Relaxed structures from a DFT study of Sc substituting for Al at the asymmetric 35.4° grain boundary (1 -4 1)/(-11 -4 5) (Σ27) in L12 Al3Sc

They can include metastable forms and reference structures, such as a clean host or a free molecule. Learned potentials proposed many of the starting structures, and made any amorphous part.

A form of the boundary (Al275Sc113), relaxed in r2SCAN:
388
Lattice="13.5538 0 -0.0063 -6.1608 15.6828 -0.005 1.9534 -1.4388 32.6114" pbc="T T T"
Sc 6.777 0 0
Al 8.008 2.619 0.011
Sc 9.239 5.232 0.002
Al -3.08 7.841 0
Sc -1.861 10.435 -0.002
Al -0.604 1.905 0.467
Al 0.634 4.512 0.467
Al 1.853 7.124 0.485
Al 3.076 9.736 0.499
Al 4.303 12.356 0.522
Al 5.538 14.961 0.496
Al 4.321 1.155 0.947
Sc 5.535 3.766 0.954
Al 6.773 6.381 0.959
Sc 7.999 8.989 0.971
Al -4.331 11.602 0.959
Sc -3.073 14.222 0.964
Al 10.472 3.052 1.437
Al -1.837 5.676 1.444
Al 9.243 0.428 1.456
Al -0.618 8.277 1.455
Al 0.624 10.888 1.462
Al 1.85 13.505 1.479
Sc 1.873 2.32 1.887
Al 3.087 4.939 1.905
Sc 4.32 7.553 1.93
Al 5.531 10.176 1.93
Al -5.531 15.387 1.924
Sc 6.749 12.787 1.969
Al 6.769 1.594 2.431
Al 7.993 4.194 2.426
Al 9.236 6.822 2.426
Al -3.091 9.429 2.434
Al -1.849 12.023 2.397
Al -0.605 14.644 2.403
Sc 11.735 0.884 2.853
Al -0.567 3.511 2.88
Sc 0.618 6.128 2.906
Al 1.866 8.724 2.933
Sc 3.075 11.353 2.929
Al 4.303 13.98 3.018
Al -4.322 13.178 3.331
Al 3.119 0.15 3.381
Al 4.315 2.722 3.408
Al 5.568 5.334 3.39
Al 6.751 7.975 3.404
Al 7.967 10.573 3.371
Al 9.231 2.035 3.783
Sc 10.497 4.666 3.814
Sc -0.618 9.865 3.841
Sc 1.805 15.098 3.884
Al -1.871 7.264 3.956
Al 0.607 12.44 3.968
Al 0.726 1.281 4.302
Al 1.905 3.955 4.292
Al 3.101 6.521 4.293
Al 4.385 9.22 4.378
Al 5.498 11.762 4.444
Al 6.702 14.412 4.415
Sc -1.868 13.611 4.74
Al 5.513 0.54 4.784
Al 7.986 5.767 4.822
Sc 9.141 8.418 4.85
Al -3.093 10.97 4.842
Sc 6.756 3.093 4.919
Al 11.878 2.487 5.121
Al 0.589 7.721 5.369
Al 1.824 10.316 5.376
Al 3.119 12.979 5.439
Al -0.69 5.198 5.483
Al -4.276 14.727 5.597
Al 4.258 4.327 5.653
Sc 7.997 12.124 5.685
Sc 10.319 0.252 5.818
Sc 5.52 6.912 5.784
Sc 3.176 1.639 5.995
Al 9.27 3.57 6.123
Al 6.774 9.536 6.068
Al -1.814 8.733 6.315
Al 0.59 13.921 6.254
Al 0.673 3.087 6.445
Al 3.137 8.221 6.458
Sc 10.232 6.287 6.598
Sc 13.329 0.309 6.838
Sc 1.998 5.68 6.8
Sc -0.991 11.474 6.795
Al 5.57 13.461 6.783
Sc 4.32 10.795 7.131
Al -2.003 14.564 7.536
Sc 6.376 0.69 7.587
Al 1.684 11.765 7.588
Sc 11.612 3.423 7.674
Al 7.696 7.097 7.706
Al 9.015 1.721 7.864
Sc 9.428 9.929 7.861
Al 5.179 5.126 8.021
Sc 1.015 8.957 7.963
Sc -4.502 13.374 8.13
Sc 2.834 14.43 8.116
Al 2.857 3.527 8.333
Al 6.922 11.509 8.265
Sc -0.987 6.841 8.57
Al 11.302 0.686 8.692
Al 0.419 2.237 8.779
Sc 7.807 4.115 8.885
Al 0.154 13.578 8.881
Sc 4.032 7.59 9.086
Al 5.257 2.636 9.248
Al 10.308 5.392 9.192
Al 6.63 8.999 9.221
Al -2.204 12.079 9.182
Sc 2.853 0.929 9.39
Al 13.906 -0.418 9.691
Al 1.544 5.917 9.674
Sc 5.404 13.671 9.71
Al 2.952 12.155 9.892
Al -2.046 9.262 9.998
Al 10.193 2.845 10.12
Al -0.801 4.383 10.05
Sc 0.316 10.943 10.074
Al 7.722 1.404 10.161
Al 5.312 -0.033 10.338
Sc 9.066 7.706 10.269
Al 6.493 6.29 10.356
Al 5.279 10.948 10.606
Al -3.349 14.089 10.606
Sc 4.049 4.779 10.692
Al 7.819 12.558 10.662
Al 1.626 3.249 10.939
Al 2.775 9.586 10.875
Al 0.37 8.127 10.974
Al 10.164 0.183 11.084
Sc 12.648 1.721 11.135
Al -2.059 6.614 11.335
Sc 1.57 14.405 11.313
Al 8.941 5.066 11.485
Al -0.903 12.983 11.536
Al 6.531 3.606 11.589
Al 7.779 9.908 11.666
Sc -3.328 11.402 11.659
Al 4.057 2.103 11.808
Sc 5.299 8.418 11.907
Al 1.601 0.6 12.018
Al 2.809 6.99 11.984
Al 6.522 14.724 12.143
Sc 0.383 5.459 12.348
Al 4.061 13.263 12.263
Al 1.601 11.754 12.434
Al 11.44 3.933 12.487
Sc 8.972 2.401 12.642
Al -0.891 10.241 12.571
Al 10.216 8.75 12.716
Al 6.519 0.936 12.759
Al 7.751 7.251 12.859
Sc 4.062 -0.543 12.956
Al 5.302 5.778 13.055
Al -4.567 13.595 13.109
Sc 6.505 12.056 13.189
Al 2.84 4.3 13.274
Al 4.032 10.572 13.353
Al 0.365 2.769 13.469
Al 11.429 1.243 13.613
Sc 1.558 9.094 13.555
Al 8.97 -0.256 13.724
Al -0.886 7.607 13.728
Sc 10.203 6.103 13.893
Al 0.357 13.955 13.906
Al 7.743 4.604 14.059
Al -2.109 12.445 14.062
Sc 5.291 3.116 14.224
Al 8.975 10.934 14.196
Al 6.519 9.424 14.327
Al 2.827 1.618 14.406
Al 4.041 7.939 14.502
Sc 13.909 0.095 14.555
Al 1.594 6.457 14.704
Al 5.284 14.254 14.695
Sc 2.821 12.765 14.834
Al -0.878 4.947 14.887
Al 10.206 3.441 15.044
Al 0.351 11.274 15.01
Al 7.741 1.946 15.198
Sc -2.113 9.771 15.151
Al 8.974 8.271 15.311
Al 5.287 0.453 15.359
Sc 6.515 6.777 15.488
Al -3.344 14.621 15.506
Al 7.738 13.102 15.644
Al 4.062 5.286 15.682
Al 5.274 11.588 15.791
Sc 1.597 3.795 15.853
Al 12.68 2.276 16.008
Al 2.82 10.104 15.963
Sc 10.208 0.767 16.145
Al 0.352 8.614 16.145
Al 11.443 7.114 16.3
Al 1.585 14.955 16.301
Al 8.979 5.613 16.467
Sc -0.877 13.461 16.466
Al 6.512 4.123 16.648
Al -3.348 11.952 16.603
Al 4.057 2.64 16.821
Sc 7.735 10.433 16.758
Al 5.269 8.942 16.929
Al 1.594 1.126 16.967
Al 12.676 -0.393 17.105
Sc 2.817 7.45 17.123
Al 0.357 5.956 17.3
Al 4.044 13.774 17.252
Al 1.59 12.282 17.414
Sc 11.444 4.457 17.46
Al 8.98 2.953 17.601
Al -0.875 10.787 17.568
Al 10.209 9.281 17.725
Sc 6.51 1.462 17.778
Al 4.047 -0.026 17.917
Al 7.738 7.771 17.907
Al 5.29 6.289 18.11
Sc -4.577 14.133 18.057
Al 6.505 12.61 18.205
Al 2.812 4.804 18.285
Al 0.356 3.294 18.416
Sc 4.04 11.112 18.388
Al 11.44 1.782 18.549
Al 1.588 9.623 18.553
Al 8.974 0.272 18.705
Sc -0.872 8.124 18.718
Al 10.217 6.621 18.883
Al 0.361 14.484 18.887
Al -2.098 12.984 18.998
Sc 7.774 5.134 19.057
Al 8.966 11.459 19.142
Al 5.299 3.656 19.259
Al 6.491 9.928 19.337
Sc 2.827 2.172 19.423
Al 13.899 0.633 19.502
Al 4.029 8.45 19.557
Sc 5.27 14.77 19.655
Al 1.581 6.976 19.753
Al -0.885 5.478 19.896
Al 2.813 13.292 19.852
Al 10.222 3.986 20.041
Sc 0.359 11.827 19.97
Al -2.109 10.294 20.125
Al 7.731 2.474 20.177
Al 5.27 0.964 20.349
Sc 8.948 8.768 20.264
Al 2.809 -0.497 20.469
Al 6.522 7.237 20.628
Al 7.731 13.627 20.594
Sc 4.032 5.81 20.705
Al 5.274 12.124 20.804
Al 1.552 4.32 20.946
Sc 12.66 2.826 20.953
Al 2.8 10.621 21.022
Al 10.235 1.244 21.075
Al 0.391 9.161 21.127
Sc 7.761 -0.178 21.299
Al 11.39 7.613 21.276
Sc -3.317 12.507 21.477
Al -0.833 14.045 21.527
Al 8.962 6.101 21.637
Al 6.556 4.641 21.737
Al 7.705 10.979 21.673
Al 1.513 1.669 21.949
Sc 5.282 9.449 21.919
Al 12.68 0.139 22.005
Al 4.052 3.279 22.005
Sc 0.265 6.522 22.343
Al 2.838 7.938 22.256
Al 4.02 14.261 22.273
Sc 9.016 3.284 22.538
Al -0.862 11.382 22.492
Al 1.609 12.823 22.451
Al 11.377 4.966 22.614
Al 10.132 9.845 22.561
Al 6.379 2.072 22.719
Sc 3.927 0.556 22.902
Al 7.787 8.311 22.938
Al -4.574 14.645 22.921
Sc 6.478 13.299 23.221
Al 11.536 2.149 23.429
Al 2.701 5.228 23.391
Al -0.977 8.836 23.42
Al 4.074 11.592 23.363
Sc 5.3 6.638 23.526
Al 9.177 0.65 23.73
Sc 1.524 10.113 23.727
Al 8.913 11.991 23.833
Al -1.971 13.542 23.92
Sc 10.319 7.386 24.041
Al 2.41 2.719 24.346
Al 6.474 10.701 24.279
Sc 6.497 -0.202 24.496
Sc 13.833 0.853 24.481
Sc 8.316 5.27 24.648
Al 4.152 9.102 24.591
Al 0.316 12.507 24.747
Sc -0.097 4.298 24.751
Al 1.636 7.131 24.906
Sc -2.281 10.805 24.938
Al 7.647 2.462 25.023
Sc 2.956 13.538 25.025
Al 11.334 -0.336 25.076
Sc 5.012 3.432 25.48
Al 3.762 0.766 25.829
Sc 10.322 2.754 25.816
Sc 7.333 8.547 25.812
Sc -3.998 13.918 25.773
Sc -0.901 7.941 26.013
Al 6.194 6.007 26.153
Al 8.659 11.141 26.166
Al 11.145 5.494 26.297
Al 8.742 0.306 26.358
Al 2.557 4.692 26.544
Al 0.061 10.657 26.489
Sc 6.155 12.589 26.617
Sc 3.811 7.316 26.827
Sc -0.987 13.976 26.793
Sc 1.334 2.104 26.927
Al 13.607 -0.5 27.015
Al 5.073 9.901 26.959
Al 10.021 9.03 27.128
Al 6.212 1.249 27.172
Al 7.507 3.912 27.236
Al 8.742 6.507 27.242
Al -2.547 11.74 27.491
Sc 2.575 11.135 27.693
Al 12.424 3.258 27.769
Sc 0.19 5.81 27.762
Al 1.346 8.46 27.789
Al 3.819 13.687 27.828
Sc 11.199 0.617 27.872
Al 2.629 -0.185 28.197
Al 3.834 2.466 28.168
Al 4.946 5.007 28.234
Al 6.23 7.706 28.318
Al 7.426 10.273 28.319
Al 8.605 12.947 28.31
Al 8.725 1.788 28.644
Sc 7.526 -0.87 28.728
Al 11.202 6.964 28.656
Sc 9.949 4.363 28.77
Sc -1.166 9.561 28.798
Al 0.1 12.193 28.828
Al 1.364 3.655 29.24
Al 2.581 6.252 29.207
Al 3.763 8.894 29.222
Al 5.017 11.505 29.203
Al 6.212 14.077 29.23
Al 13.653 1.05 29.28
Al 5.029 0.248 29.593
Sc 6.256 2.874 29.682
Al 7.465 5.503 29.679
Sc 8.713 8.099 29.705
Al 9.898 10.717 29.732
Sc -2.404 13.344 29.759
Al 9.936 -0.416 30.208
Al 11.18 2.204 30.214
Al 12.423 4.798 30.177
Al 0.095 7.405 30.186
Al 1.338 10.034 30.186
Al 2.562 12.634 30.181
Sc 2.582 1.44 30.643
Al 14.863 -1.159 30.688
Al 3.8 4.052 30.681
Sc 5.012 6.675 30.682
Al 6.244 9.289 30.707
Sc 7.458 11.908 30.724
Al 7.481 0.723 31.133
Al 8.708 3.339 31.15
Al 9.949 5.951 31.157
Al 11.168 8.551 31.167
Al -1.141 11.175 31.175
Al 0.089 13.8 31.156
Sc 12.405 0.005 31.648
Sc 1.333 5.238 31.641
Al 13.662 2.626 31.653
Al 2.558 7.846 31.652
Sc 3.796 10.462 31.658
Al 5.011 13.072 31.664
Al 3.793 -0.733 32.116
Al 5.029 1.872 32.089
Al 6.256 4.491 32.113
Al 7.478 7.104 32.126
Al 8.697 9.716 32.145
Al 9.935 12.322 32.145
Al 1.323 11.609 32.6

A form of the boundary (Al275Sc113), relaxed in r2SCAN:
388
Lattice="13.5538 0 -0.0133 -6.1608 15.6828 0.0118 1.5188 -1.3933 32.5967" pbc="T T T"
Sc 6.777 0 0
Al 8.01 2.618 0.02
Sc 9.239 5.228 0.013
Al 0.647 4.51 0.447
Al -0.596 1.904 0.46
Al 1.864 7.125 0.471
Al 3.078 9.738 0.496
Al 4.293 12.355 0.526
Al 5.533 14.959 0.496
Al 4.324 1.159 0.951
Sc 5.54 3.769 0.965
Al 6.775 6.375 0.977
Sc 7.989 8.987 0.989
Al -4.336 11.602 0.964
Sc -3.079 14.225 0.965
Al 10.476 3.05 1.432
Al -1.826 5.665 1.424
Al -0.609 8.279 1.43
Al 9.236 0.432 1.456
Al 0.621 10.89 1.452
Al 1.841 13.508 1.475
Sc 1.883 2.327 1.886
Al 3.105 4.94 1.915
Sc 4.327 7.548 1.947
Al -5.538 15.393 1.92
Al 5.522 10.171 1.955
Sc 6.739 12.784 1.984
Al 6.769 1.599 2.431
Al 8.003 4.188 2.436
Al 9.247 6.814 2.432
Al -3.091 9.428 2.418
Al -1.852 12.024 2.388
Al -0.614 14.647 2.399
Sc 11.727 0.884 2.844
Al -0.556 3.502 2.862
Sc 0.647 6.116 2.874
Al 1.868 8.726 2.903
Sc 3.062 11.355 2.935
Al 4.283 13.987 3.02
Al -4.339 13.193 3.329
Al 3.104 0.162 3.375
Al 4.321 2.741 3.425
Al 5.568 5.327 3.428
Al 6.772 7.989 3.431
Al 7.978 10.563 3.391
Al 9.239 2.046 3.784
Sc 10.518 4.66 3.814
Sc -0.619 9.86 3.827
Al -1.833 7.258 3.854
Sc 1.788 15.115 3.887
Al 0.584 12.45 3.965
Al 0.711 1.297 4.305
Al 1.932 3.958 4.303
Al 3.123 6.542 4.342
Al 4.35 9.203 4.403
Al 6.675 14.424 4.425
Al 5.486 11.767 4.451
Sc -1.911 13.624 4.731
Al 5.491 0.548 4.759
Al -3.112 10.968 4.789
Sc 6.785 3.09 4.937
Al 8.029 5.773 4.881
Sc 9.226 8.373 4.85
Al 11.874 2.47 5.103
Al -0.615 5.142 5.344
Al 0.612 7.711 5.275
Al 1.829 10.305 5.351
Al 3.075 13.011 5.436
Al -4.32 14.756 5.616
Sc 8.001 12.151 5.68
Sc 10.275 0.256 5.814
Al 4.285 4.34 5.782
Sc 5.59 6.914 5.814
Sc 3.176 1.65 5.982
Al 6.769 9.566 5.957
Al 9.201 3.77 6.161
Al 0.506 13.937 6.245
Al 10.562 6.206 6.324
Al -1.787 8.705 6.258
Al 0.663 3.071 6.451
Al 3.207 8.213 6.626
Sc 13.251 0.352 6.848
Sc 1.885 5.699 6.784
Sc -1.119 11.492 6.802
Al 5.565 13.482 6.783
Sc 4.259 10.858 7.077
Al 8.167 7.104 7.429
Sc 6.18 0.686 7.598
Sc 11.553 3.547 7.582
Al 1.575 11.791 7.561
Al -2.171 14.561 7.556
Al 8.794 1.812 7.745
Sc 0.8 9.031 7.777
Sc 9.423 9.975 7.859
Sc 2.691 14.483 8.093
Al 4.818 5.509 8.152
Sc -4.71 13.412 8.162
Al 2.699 3.563 8.301
Al 6.829 11.417 8.277
Al 11.112 0.78 8.625
Sc -1.18 6.937 8.596
Sc 6.094 8.535 8.68
Al 0.224 2.321 8.795
Sc 7.475 4.218 8.821
Al 9.995 5.519 8.937
Al 0.013 13.594 8.871
Al 5.032 2.692 9.201
Al -2.367 12.126 9.18
Sc 2.652 0.967 9.367
Sc 3.19 7.656 9.359
Al 1.202 5.669 9.634
Al 13.708 -0.365 9.691
Sc 5.226 13.714 9.673
Al 2.764 12.224 9.889
Al 9.951 2.946 10.008
Al -1.134 4.429 10.046
Al 7.524 1.467 10.099
Al -2.246 9.275 10.07
Sc 0.154 10.943 10.051
Al 5.105 -0.005 10.315
Sc 8.797 7.759 10.27
Al 6.248 6.283 10.515
Al 5.099 10.897 10.466
Al -3.544 14.126 10.604
Sc 3.775 4.786 10.731
Al 7.607 12.616 10.665
Al 0.233 8.142 10.932
Al 9.951 0.238 11.028
Al 1.391 3.238 10.978
Al 2.601 9.782 11.05
Sc 12.405 1.77 11.106
Al 11.243 6.661 11.273
Sc 1.365 14.471 11.297
Al 8.717 5.11 11.42
Al 7.49 9.95 11.545
Al -1.097 13.005 11.519
Al 6.296 3.641 11.573
Sc -3.55 11.434 11.639
Al 3.837 2.121 11.796
Sc 5.03 8.442 11.945
Al 1.377 0.621 12.01
Al 6.296 14.768 12.125
Al 2.579 6.954 12.151
Al 3.843 13.306 12.241
Sc 0.128 5.481 12.333
Al 11.197 3.973 12.467
Al 1.363 11.825 12.453
Sc 8.751 2.448 12.591
Al -1.104 10.272 12.552
Al 6.304 0.973 12.744
Al 9.975 8.794 12.702
Sc 3.85 -0.513 12.95
Al 7.516 7.309 12.873
Al 5.073 5.797 13.079
Al -4.786 13.628 13.101
Sc 6.282 12.096 13.165
Al 2.598 4.313 13.295
Al 3.818 10.628 13.4
Al 0.125 2.8 13.463
Al 11.197 1.282 13.59
Sc 1.33 9.137 13.575
Al 8.754 -0.208 13.704
Al -1.119 7.644 13.715
Sc 9.973 6.146 13.862
Al 0.139 13.999 13.902
Al 7.518 4.644 14.027
Al -2.328 12.48 14.05
Sc 5.063 3.14 14.215
Al 8.748 10.968 14.172
Al 6.291 9.467 14.316
Al 2.596 1.642 14.402
Sc 13.678 0.132 14.546
Al 3.812 7.974 14.528
Al 1.35 6.487 14.715
Al 5.063 14.295 14.683
Sc 2.597 12.82 14.839
Al -1.114 4.986 14.878
Al 9.971 3.482 15.024
Al 0.128 11.317 15.014
Sc -2.335 9.811 15.141
Al 7.52 1.983 15.175
Al 8.755 8.307 15.302
Al 5.061 0.484 15.351
Sc 6.293 6.815 15.484
Al -3.567 14.656 15.5
Al 7.517 13.142 15.632
Al 3.83 5.312 15.683
Al 5.057 11.641 15.786
Sc 1.361 3.823 15.857
Al 12.447 2.312 16.006
Al 2.59 10.151 15.971
Sc 9.98 0.806 16.132
Al 0.121 8.652 16.148
Al 7.52 -0.691 16.299
Al 11.217 7.151 16.286
Al 8.759 5.649 16.45
Sc -1.1 13.495 16.466
Al 6.29 4.151 16.628
Al -3.567 11.989 16.592
Sc 7.519 10.479 16.742
Al 3.822 2.661 16.813
Al 5.05 8.99 16.916
Al 1.363 1.159 16.967
Al 12.447 -0.354 17.099
Sc 2.587 7.487 17.115
Al 3.819 13.818 17.248
Al 0.125 5.994 17.297
Al 1.36 12.318 17.424
Sc 11.215 4.491 17.458
Al 8.751 2.985 17.585
Al -1.091 10.82 17.575
Al 9.994 9.316 17.721
Sc 6.283 1.482 17.76
Al 3.817 0.007 17.916
Al 7.53 7.815 17.884
Al 5.068 6.327 18.07
Sc -4.798 14.169 18.053
Al 6.284 12.66 18.196
Al 2.589 4.835 18.283
Al 0.131 3.333 18.427
Sc 3.817 11.161 18.383
Al 11.207 1.822 18.549
Al 1.362 9.657 18.571
Al 8.741 0.302 18.697
Sc -1.093 8.155 18.737
Al 9.999 6.658 18.884
Al 0.125 14.51 18.895
Sc 7.55 5.164 19.023
Al -2.317 13.02 19.009
Al 8.755 11.502 19.135
Al 5.062 3.673 19.198
Al 6.282 9.989 19.303
Sc 2.598 2.205 19.433
Al 13.666 0.673 19.497
Al 3.807 8.504 19.519
Sc 5.03 14.814 19.649
Al 1.364 6.993 19.726
Al -1.095 5.508 19.897
Al 2.576 13.329 19.854
Al 9.984 4.03 20.047
Sc 0.129 11.854 20.007
Al 7.517 2.476 20.146
Al -2.317 10.328 20.131
Sc 8.752 8.82 20.266
Al 5.037 0.996 20.358
Al 6.301 7.347 20.447
Al 2.584 -0.467 20.474
Al 7.502 13.68 20.588
Sc 3.85 5.86 20.653
Al 5.043 12.18 20.803
Sc 12.43 2.868 20.96
Al 2.583 10.66 21.026
Al 9.977 1.296 21.08
Al 1.39 4.352 21.053
Al 0.163 9.192 21.179
Sc 7.515 -0.17 21.301
Al -2.363 7.64 21.325
Al 6.279 4.52 21.549
Sc -3.525 12.532 21.493
Al 7.488 11.063 21.621
Al -1.071 14.063 21.571
Al 8.647 6.159 21.667
Al 1.273 1.685 21.934
Sc 5.105 9.516 21.868
Al 12.423 0.176 21.995
Al 3.781 3.404 22.133
Al 2.632 8.019 22.083
Sc 0.082 6.543 22.329
Al 3.775 14.307 22.284
Sc 8.725 3.358 22.547
Al 11.126 5.026 22.529
Al 1.356 12.835 22.5
Al 10.014 9.872 22.553
Al -1.071 11.356 22.59
Al 6.115 2.078 22.709
Sc 3.654 0.587 22.926
Al -4.828 14.667 22.907
Al 7.678 8.632 22.965
Sc 5.69 6.646 23.24
Sc 6.228 13.334 23.232
Al 11.247 2.175 23.419
Al 3.848 11.61 23.398
Al 8.867 0.708 23.728
Al -1.116 8.782 23.662
Sc 1.405 10.084 23.777
Al 8.655 11.981 23.804
Sc 2.786 5.767 23.919
Sc 10.06 7.364 24.003
Al -2.233 13.521 23.974
Al 2.05 2.885 24.322
Al 6.181 10.738 24.298
Sc 13.59 0.889 24.436
Al 4.062 8.792 24.446
Sc 6.189 -0.182 24.506
Sc -0.543 4.327 24.74
Sc 8.079 5.271 24.822
Al 0.086 12.489 24.854
Al 11.051 -0.259 25.043
Al 7.305 2.51 25.038
Sc -2.673 10.755 25.017
Sc 2.7 13.616 25
Al 0.712 7.198 25.17
Sc 4.621 3.443 25.521
Al 3.315 0.819 25.816
Sc 9.999 2.809 25.797
Sc 6.995 8.602 25.814
Sc -4.371 13.95 25.751
Al 5.673 6.088 25.973
Al 8.217 11.23 26.147
Al 10.667 5.597 26.341
Al -1.683 8.095 26.274
Al 8.374 0.364 26.353
Al -0.321 10.532 26.438
Al 2.11 4.735 26.642
Sc 5.704 12.652 26.617
Sc 3.29 7.388 26.784
Al 4.595 9.961 26.817
Sc -1.395 14.046 26.784
Sc 0.879 2.15 26.919
Al 13.2 -0.454 26.983
Al 5.805 1.291 27.163
Al 7.05 3.997 27.247
Al 8.268 6.59 27.323
Al 9.495 9.159 27.255
Al -2.994 11.831 27.495
Sc -0.346 5.929 27.748
Al 0.851 8.528 27.718
Sc 2.095 11.211 27.662
Al 11.992 3.334 27.81
Al 3.389 13.754 27.839
Sc 10.79 0.678 27.868
Al 3.394 2.535 28.147
Al 2.204 -0.123 28.174
Al 4.53 5.098 28.196
Al 5.757 7.76 28.257
Al 6.947 10.343 28.295
Al 8.169 13.004 28.294
Al 8.296 1.852 28.634
Sc 7.092 -0.814 28.711
Al 10.712 7.043 28.745
Sc 9.499 4.442 28.772
Sc -1.638 9.641 28.784
Al -0.359 12.256 28.815
Al 0.902 3.738 29.208
Al 2.108 6.312 29.168
Al 3.312 8.975 29.171
Al 4.559 11.561 29.174
Al 5.776 14.139 29.224
Al 13.218 1.109 29.27
Al 4.597 0.314 29.578
Sc 5.818 2.947 29.664
Al 7.012 5.576 29.695
Sc 8.233 8.185 29.725
Al 9.436 10.799 29.737
Sc -2.847 13.417 29.754
Al 9.494 -0.346 30.2
Al 10.732 2.278 30.21
Al 11.971 4.873 30.18
Al -0.368 7.487 30.166
Al 0.877 10.113 30.163
Al 2.111 12.703 30.168
Sc 2.141 1.517 30.615
Al 3.357 4.13 30.644
Al 14.418 -1.091 30.679
Sc 4.553 6.753 30.652
Al 5.775 9.362 30.684
Sc 6.997 11.975 30.712
Al 7.039 0.794 31.123
Al 8.258 3.412 31.147
Al -0.356 13.87 31.143
Al 9.489 6.023 31.169
Al 10.706 8.636 31.175
Al -1.597 11.251 31.167
Sc 11.958 0.076 31.633
Al 13.216 2.7 31.635
Sc 0.89 5.315 31.609
Al 2.105 7.927 31.622
Sc 3.34 10.532 31.633
Al 4.555 13.143 31.647
Al 3.347 -0.657 32.103
Al 4.587 1.947 32.072
Al 5.802 4.564 32.103
Al 7.016 7.177 32.128
Al 9.476 12.398 32.139
Al 8.233 9.792 32.151
Al -1.562 6.448 32.597
Sc -0.359 9.074 32.586
Al 0.869 11.684 32.579
